Relaxed structures from a DFT study of gaseous CrO2; name: chromium dioxide

They can include metastable forms and fragments. An ion may have rearranged or come apart. Learned potentials proposed many of the starting structures.

The neutral form of CrO2 (1 Cr and 2 O atoms, triplet), relaxed in ωB97X-D3(BJ):
3
pbc="F F F"
Cr -0.069 -0.195 0.361
O 1.449 0.192 0.141
O -1.38 0.003 -0.502

The cation of CrO2 (1 Cr and 2 O atoms, charge +1, doublet), relaxed in ωB97X-D3(BJ):
3
pbc="F F F"
Cr -0.1 -0.256 0.492
O 1.291 0.197 0.042
O -1.192 0.059 -0.533

The anion of CrO2 (1 Cr and 2 O atoms, charge -1, quartet), relaxed in ωB97X-D3(BJ):
3
pbc="F F F"
Cr -0.089 -0.008 0.371
O 1.534 0.104 0.175
O -1.444 -0.096 -0.546
